Relaxed point defects in TbNiMg2 (Cmcm)

Each is one defect in a periodic cell, named by the atoms that it adds and removes. Nearby atoms may have rearranged, and its site needn't be the most stable one. Unless it was free, the lattice is the bulk crystal's, which may come from another functional.

One interstitial H atom (HMg8Ni4Tb4), relaxed in r2SCAN with the lattice free:
17
Lattice="-2.0247 -4.9645 0.0043 -4.1359 9.9647 -0.0103 10.2513 -5.0101 -8.152" pbc="T T T"
Mg 6.197 -3.442 -7.686
Mg 4.125 1.536 -7.726
Ni 4.152 -2.629 -6.156
Ni 2.082 2.36 -6.15
Tb 6.171 -0.604 -6.132
Tb 4.111 4.387 -6.124
Mg 2.107 -3.432 -4.561
Mg 0.034 1.55 -4.556
Mg 4.137 -1.498 -3.645
Mg 2.083 3.471 -3.644
Ni 2.109 -2.315 -2.061
Tb -1.951 0.651 -2.065
Ni 0.01 2.683 -2.069
Tb 0.03 -4.357 -2.049
H -2.018 6.132 -1.544
Mg 0.044 -1.478 -0.474
Mg -2.008 3.511 -0.474
